Relaxed structures: P-3m1 La2O3(0001) on Amm2 BaTiO3(100)

6 cells of La2O3(0001) on 5 of BaTiO3(100), with [11-20] along [011]; the film is strained by +2.3% and −1.6% in the plane and −0.2% along its normal. The learned potential PET-MAD placed the film on the substrate, for up to three pairs of terminations. DFT then relaxed up to 6 Å on each side of the interface, with the rest of the substrate held and the rest of the film rigid, and the same atoms of each slab alone.

The interface (25 Ba, 36 La, 129 O and 25 Ti atoms), relaxed in r2SCAN+rVV10:
215
Lattice="4.0134 0 0 0.0528 20.0669 0 0 0 50.4" pbc="T T F"
O 2.067 2.065 6.97
Ba 0.015 4.011 7.017
O 2.078 6.078 6.97
Ba 0.026 8.024 7.017
O 2.089 10.092 6.97
Ba 0.036 12.038 7.017
O 2.099 14.105 6.97
Ba 0.047 16.051 7.017
O 2.11 18.118 6.97
Ba 0.057 20.064 7.017
O 2.048 0.068 8.876
O 0.071 2.046 8.876
Ti 1.984 1.973 8.862
O 2.058 4.082 8.876
Ti 1.995 5.987 8.862
O 0.082 6.06 8.876
O 2.069 8.095 8.876
Ti 2.005 10 8.862
O 0.092 10.073 8.876
O 2.079 12.108 8.876
Ti 2.016 14.013 8.862
O 0.103 14.087 8.876
O 2.09 16.122 8.876
Ti 2.026 18.027 8.862
O 0.113 18.1 8.876
Ba 0.006 0.003 10.913
O 2.067 2.062 10.905
Ba 0.017 4.017 10.913
O 2.077 6.075 10.905
Ba 0.027 8.03 10.913
O 2.088 10.089 10.905
Ba 0.038 12.043 10.913
O 2.098 14.102 10.905
Ba 0.048 16.057 10.913
O 2.109 18.116 10.905
O 2.055 0.081 12.875
Ti 1.97 1.965 12.875
O 0.087 2.055 12.875
O 2.066 4.095 12.875
Ti 1.981 5.979 12.875
O 0.097 6.069 12.875
O 2.077 8.108 12.875
Ti 1.992 9.992 12.875
O 0.108 10.082 12.875
O 2.087 12.122 12.875
Ti 2.002 14.005 12.875
O 0.119 14.095 12.875
O 2.098 16.135 12.875
Ti 2.013 18.019 12.875
O 0.129 18.109 12.875
Ba 0.005 0.005 14.861
O 2.067 2.062 14.861
Ba 0.016 4.019 14.861
O 2.078 6.075 14.861
Ba 0.026 8.032 14.861
O 2.088 10.088 14.861
Ba 0.037 12.045 14.861
O 2.099 14.102 14.861
Ba 0.048 16.059 14.861
O 2.109 18.115 14.861
O 2.055 0.081 16.846
Ti 1.97 1.965 16.846
O 0.087 2.055 16.846
O 2.066 4.095 16.846
Ti 1.981 5.979 16.846
O 0.097 6.069 16.846
O 2.077 8.108 16.846
Ti 1.992 9.992 16.846
O 0.108 10.082 16.846
O 2.087 12.122 16.846
Ti 2.002 14.005 16.846
O 0.119 14.095 16.846
O 2.098 16.135 16.846
Ti 2.013 18.019 16.846
O 0.129 18.109 16.846
Ba 0.005 0.005 18.832
O 2.067 2.062 18.832
Ba 0.016 4.019 18.832
O 2.078 6.075 18.832
Ba 0.026 8.032 18.832
O 2.088 10.088 18.832
Ba 0.037 12.045 18.832
O 2.099 14.102 18.832
Ba 0.048 16.059 18.832
O 2.109 18.115 18.832
O 2.064 0.094 20.832
Ti 1.949 1.989 20.838
O 2.072 4.054 20.832
Ti 1.96 5.935 20.847
O 0.104 6.026 20.825
O 2.068 8.111 20.832
Ti 1.98 9.991 20.817
O 0.108 10.101 20.793
O 2.089 12.16 20.784
Ti 2.004 13.988 20.793
O 0.122 14.104 20.819
O 2.108 16.143 20.806
Ti 2.017 18.017 20.794
O 0.15 18.111 20.811
O 0.093 2.051 20.862
Ba 4.033 8.039 22.748
O 2.083 10.243 22.724
Ba 0.071 16.029 22.748
O 2.062 5.996 22.801
Ba 0.033 12.059 22.826
O 2.092 14.077 22.833
O 2.156 18.079 22.772
Ba 0.082 20.063 22.781
O 2.024 2.058 22.892
Ba 4.007 3.984 22.964
O 2.068 8.238 24.532
Ti 1.988 10.042 24.744
O 0.086 10.083 24.745
Ti 2.106 17.97 24.726
O 2.07 20.043 24.672
Ti 1.947 5.951 24.797
O 0.068 6.233 24.776
Ti 1.998 13.993 24.795
O 0.109 14.183 24.804
O 2.15 16.119 24.793
Ti 2.072 1.779 24.885
O 0.185 17.998 24.852
O 3.963 1.976 25.013
O 2.007 4.147 25.019
O 2.081 12.174 24.991
O 2.036 6.799 26.52
La 4.017 8.196 26.512
O 2.082 9.856 26.643
O 2.274 18.192 26.613
La 4.019 15.839 26.666
O 1.944 1.537 26.814
O 2.046 14.43 26.752
La 0.293 19.355 27.056
La 3.951 2.627 27.533
La 2.006 12.054 27.617
O 3.983 4.766 27.827
La 1.972 5.699 28.41
O 0.305 17.308 28.438
O 4.007 12.861 28.66
O 4.01 7.375 28.916
O 3.979 0.383 29.158
O 1.968 3.357 29.288
O 1.969 10.529 29.543
La 1.959 8.315 30.549
La 1.95 1.342 30.574
La 3.979 11.402 30.649
La 3.991 18.184 30.562
La 1.942 14.759 30.655
La 3.968 4.593 30.756
O 1.962 5.82 31.14
O 3.951 15.795 31.207
O 1.967 12.716 31.336
O 1.975 19.099 31.256
O 3.958 2.442 31.379
O 3.969 9.176 31.383
O 1.939 1.425 33.101
O 3.955 4.77 33.101
O 1.957 8.114 33.101
O 3.973 11.459 33.101
O 1.975 14.803 33.101
O 3.99 18.148 33.101
La 3.944 2.496 33.753
La 1.946 5.84 33.753
La 3.961 9.185 33.753
La 1.963 12.529 33.753
La 3.979 15.874 33.753
La 1.981 19.218 33.753
O 3.943 0.298 35.243
O 1.945 3.642 35.243
O 3.96 6.987 35.243
O 1.963 10.331 35.243
O 3.978 13.675 35.243
O 1.98 17.02 35.243
La 1.938 1.44 36.73
La 3.954 4.785 36.73
La 1.956 8.13 36.73
La 3.971 11.474 36.73
La 1.973 14.818 36.73
La 3.989 18.163 36.73
O 3.944 2.511 37.385
O 1.946 5.856 37.385
O 3.962 9.2 37.385
O 1.964 12.545 37.385
O 3.98 15.889 37.385
O 1.982 19.234 37.385
O 1.939 1.451 39.149
O 3.954 4.795 39.149
O 1.956 8.14 39.149
O 3.972 11.484 39.149
O 1.974 14.829 39.149
O 3.99 18.173 39.149
La 3.947 2.522 39.818
La 1.949 5.866 39.818
La 3.964 9.211 39.818
La 1.967 12.555 39.818
La 3.982 15.9 39.818
La 1.984 19.244 39.818
O 3.941 0.348 41.308
O 1.943 3.693 41.308
O 3.958 7.037 41.308
O 1.96 10.382 41.308
O 3.976 13.726 41.308
O 1.978 17.071 41.308
La 1.948 1.568 42.846
La 3.963 4.912 42.846
La 1.965 8.257 42.846
La 3.981 11.601 42.846
La 1.983 14.946 42.846
La 3.998 18.29 42.846
O 3.952 2.642 43.465
O 1.954 5.986 43.465
O 3.969 9.331 43.465
O 1.972 12.675 43.465
O 3.987 16.019 43.465
O 1.989 19.364 43.465

The strained slab of P-3m1 La2O3(0001) alone (36 La and 54 O atoms), relaxed in r2SCAN+rVV10:
90
Lattice="4.0134 0 0 0.0528 20.0669 0 0 0 30.24" pbc="T T F"
O 1.909 1.279 6.949
O 3.925 4.623 6.949
O 1.927 7.968 6.949
O 3.942 11.312 6.949
O 1.944 14.656 6.949
O 3.96 18.001 6.949
La 3.916 2.352 7.549
La 1.918 5.697 7.549
La 3.933 9.041 7.549
La 1.935 12.386 7.549
La 3.951 15.73 7.549
La 1.953 19.075 7.549
O 3.918 0.22 9.057
O 1.92 3.564 9.057
O 3.936 6.909 9.057
O 1.938 10.253 9.057
O 3.954 13.598 9.057
O 1.956 16.942 9.057
La 1.917 1.389 10.54
La 3.932 4.734 10.54
La 1.935 8.078 10.54
La 3.95 11.423 10.54
La 1.952 14.767 10.54
La 3.968 18.112 10.54
O 3.924 2.464 11.193
O 1.926 5.808 11.193
O 3.942 9.153 11.193
O 1.944 12.497 11.193
O 3.96 15.842 11.193
O 1.962 19.186 11.193
O 1.919 1.405 12.979
O 3.934 4.75 12.979
O 1.937 8.095 12.979
O 3.952 11.439 12.979
O 1.954 14.783 12.979
O 3.97 18.128 12.979
La 3.923 2.476 13.631
La 1.925 5.82 13.631
La 3.941 9.165 13.631
La 1.943 12.509 13.631
La 3.958 15.854 13.631
La 1.96 19.198 13.631
O 3.922 0.278 15.122
O 1.924 3.622 15.122
O 3.94 6.967 15.122
O 1.942 10.311 15.122
O 3.958 13.656 15.122
O 1.96 17 15.122
La 1.918 1.421 16.608
La 3.933 4.765 16.608
La 1.935 8.11 16.608
La 3.951 11.454 16.608
La 1.953 14.799 16.608
La 3.968 18.143 16.608
O 3.924 2.491 17.264
O 1.926 5.836 17.264
O 3.941 9.18 17.264
O 1.944 12.525 17.264
O 3.959 15.869 17.264
O 1.961 19.214 17.264
O 1.918 1.431 19.027
O 3.934 4.775 19.027
O 1.936 8.12 19.027
O 3.951 11.464 19.027
O 1.953 14.809 19.027
O 3.969 18.153 19.027
La 3.926 2.502 19.696
La 1.928 5.846 19.696
La 3.944 9.191 19.696
La 1.946 12.535 19.696
La 3.962 15.88 19.696
La 1.964 19.224 19.696
O 3.92 0.329 21.187
O 1.922 3.673 21.187
O 3.938 7.018 21.187
O 1.94 10.362 21.187
O 3.955 13.707 21.187
O 1.957 17.051 21.187
La 1.927 1.548 22.724
La 3.942 4.893 22.724
La 1.945 8.237 22.724
La 3.96 11.582 22.724
La 1.962 14.926 22.724
La 3.978 18.27 22.724
O 3.931 2.622 23.344
O 1.933 5.966 23.344
O 3.949 9.311 23.344
O 1.951 12.655 23.344
O 3.967 15.999 23.344
O 1.969 19.344 23.344

The interface (25 Ba, 36 La, 129 O and 25 Ti atoms), relaxed in r2SCAN+rVV10:
215
Lattice="4.0134 0 0 0.0528 20.0669 0 0 0 50.4" pbc="T T F"
O 2.101 0.146 6.752
O 0.157 2.098 6.751
O 2.112 4.159 6.752
O 0.167 6.111 6.751
O 2.122 8.173 6.752
O 0.178 10.124 6.751
O 2.133 12.186 6.752
O 0.189 14.138 6.751
O 2.143 16.2 6.752
O 0.199 18.151 6.751
Ti 1.956 1.95 6.872
Ti 1.967 5.963 6.872
Ti 1.977 9.977 6.872
Ti 1.988 13.99 6.872
Ti 1.998 18.004 6.872
Ba 0.008 0.006 8.669
Ba 0.019 4.019 8.669
Ba 0.029 8.033 8.669
Ba 0.04 12.046 8.669
Ba 0.051 16.06 8.669
O 2.075 2.068 8.751
O 2.085 6.081 8.751
O 2.096 10.095 8.751
O 2.106 14.108 8.751
O 2.117 18.122 8.751
O 2.066 0.1 10.738
O 0.108 2.064 10.737
O 2.077 4.114 10.738
O 0.118 6.078 10.737
O 2.088 8.127 10.738
O 0.129 10.091 10.737
O 2.098 12.14 10.738
O 0.14 14.105 10.737
O 2.109 16.154 10.738
O 0.15 18.118 10.737
Ti 1.951 1.947 10.753
Ti 1.962 5.961 10.753
Ti 1.972 9.974 10.753
Ti 1.983 13.988 10.753
Ti 1.994 18.001 10.753
Ba 0.005 0.005 12.718
O 2.067 2.062 12.718
Ba 0.016 4.019 12.718
O 2.078 6.075 12.718
Ba 0.026 8.032 12.718
O 2.088 10.088 12.718
Ba 0.037 12.045 12.718
O 2.099 14.102 12.718
Ba 0.048 16.059 12.718
O 2.109 18.115 12.718
O 2.055 0.081 14.704
Ti 1.97 1.965 14.704
O 0.087 2.055 14.704
O 2.066 4.095 14.704
Ti 1.981 5.979 14.704
O 0.097 6.069 14.704
O 2.077 8.108 14.704
Ti 1.992 9.992 14.704
O 0.108 10.082 14.704
O 2.087 12.122 14.704
Ti 2.002 14.005 14.704
O 0.119 14.095 14.704
O 2.098 16.135 14.704
Ti 2.013 18.019 14.704
O 0.129 18.109 14.704
Ba 0.005 0.005 16.69
O 2.067 2.062 16.69
Ba 0.016 4.019 16.69
O 2.078 6.075 16.69
Ba 0.026 8.032 16.69
O 2.088 10.088 16.69
Ba 0.037 12.045 16.69
O 2.099 14.102 16.69
Ba 0.048 16.059 16.69
O 2.109 18.115 16.69
O 2.055 0.081 18.676
Ti 1.97 1.965 18.676
O 0.087 2.055 18.676
O 2.066 4.095 18.676
Ti 1.981 5.979 18.676
O 0.097 6.069 18.676
O 2.077 8.108 18.676
Ti 1.992 9.992 18.676
O 0.108 10.082 18.676
O 2.087 12.122 18.676
Ti 2.002 14.005 18.676
O 0.119 14.095 18.676
O 2.098 16.135 18.676
Ti 2.013 18.019 18.676
O 0.129 18.109 18.676
Ba 0.006 0.024 20.635
O 2.065 2.063 20.632
Ba 0.021 4.019 20.645
Ba 0.041 8.024 20.646
O 2.056 10.11 20.643
Ba 0.052 16.116 20.649
O 2.109 18.078 20.629
O 2.092 6.074 20.655
Ba 0.044 12.01 20.652
O 2.098 14.098 20.709
O 2.044 0.027 22.638
O 0.07 2.042 22.647
O 4.021 10.068 22.648
Ti 2.02 14.061 22.597
O 0.117 18.09 22.639
Ti 1.983 1.998 22.695
O 2.073 4.073 22.702
O 0.12 6.045 22.672
Ti 2.004 5.99 22.706
O 2.066 8.112 22.656
Ti 2.102 10.003 22.701
O 2.078 12.153 22.664
O 0.126 14.102 22.729
O 2.105 16.055 22.695
Ti 2.028 18.087 22.697
O 2.037 2.008 24.547
Ba 0.056 8.057 24.538
Ba 0.092 12.067 24.496
Ba 4.005 16.079 24.546
O 2.101 18.095 24.547
Ba 0.072 -0.001 24.55
Ba 3.992 4.029 24.606
O 2.172 6.132 24.589
O 1.963 10.117 24.595
O 2.164 14.022 24.959
O 3.225 8.937 27.096
O 0.538 12.419 27.147
O 3.052 16.084 27.136
O 0.682 5.604 27.15
O 0.829 19.379 27.24
La 2.504 13.742 27.299
O 2.932 2.543 27.45
La 1.24 10.141 27.61
La 2.704 6.717 27.703
La 1.055 17.081 27.889
La 2.791 0.285 28
La 0.9 3.53 28.143
O 1.125 14.925 29.221
O 1.186 7.999 29.263
O 2.562 11.248 29.279
O 2.858 18.209 29.35
O 2.793 4.812 29.39
O 0.893 1.363 29.458
La 0.937 12.564 30.689
La 0.911 5.987 30.843
La 2.86 9.275 30.789
La 2.93 15.879 30.78
La 2.879 2.563 30.898
La 0.91 19.267 30.879
O 2.919 13.635 31.407
O 2.867 0.301 31.512
O 0.87 3.652 31.454
O 2.918 7.002 31.52
O 0.862 10.333 31.471
O 0.926 17 31.453
O 2.886 2.579 33.264
O 0.888 5.923 33.264
O 2.904 9.268 33.264
O 0.906 12.613 33.264
O 2.921 15.957 33.264
O 0.923 19.302 33.264
La 2.875 0.305 33.916
La 0.877 3.649 33.916
La 2.892 6.994 33.916
La 0.894 10.338 33.916
La 2.91 13.683 33.916
La 0.912 17.027 33.916
O 0.876 1.451 35.406
O 2.892 4.796 35.406
O 0.894 8.14 35.406
O 2.909 11.485 35.406
O 0.911 14.829 35.406
O 2.927 18.174 35.406
La 2.885 2.594 36.892
La 0.887 5.939 36.892
La 2.902 9.283 36.892
La 0.904 12.628 36.892
La 2.92 15.972 36.892
La 0.922 19.317 36.892
O 2.875 0.321 37.548
O 0.878 3.665 37.548
O 2.893 7.01 37.548
O 0.895 10.354 37.548
O 2.911 13.698 37.548
O 0.913 17.043 37.548
O 2.885 2.604 39.312
O 0.887 5.949 39.312
O 2.903 9.293 39.312
O 0.905 12.638 39.312
O 2.921 15.982 39.312
O 0.923 19.327 39.312
La 2.878 0.331 39.98
La 0.88 3.675 39.98
La 2.896 7.02 39.98
La 0.898 10.364 39.98
La 2.913 13.709 39.98
La 0.915 17.053 39.98
O 0.874 1.502 41.471
O 2.889 4.847 41.471
O 0.891 8.191 41.471
O 2.907 11.536 41.471
O 0.909 14.88 41.471
O 2.925 18.224 41.471
La 2.894 2.722 43.009
La 0.896 6.066 43.009
La 2.912 9.411 43.009
La 0.914 12.755 43.009
La 2.929 16.1 43.009
La 0.931 19.444 43.009
O 2.883 0.451 43.628
O 0.885 3.795 43.628
O 2.901 7.14 43.628
O 0.903 10.484 43.628
O 2.918 13.829 43.628
O 0.92 17.173 43.628
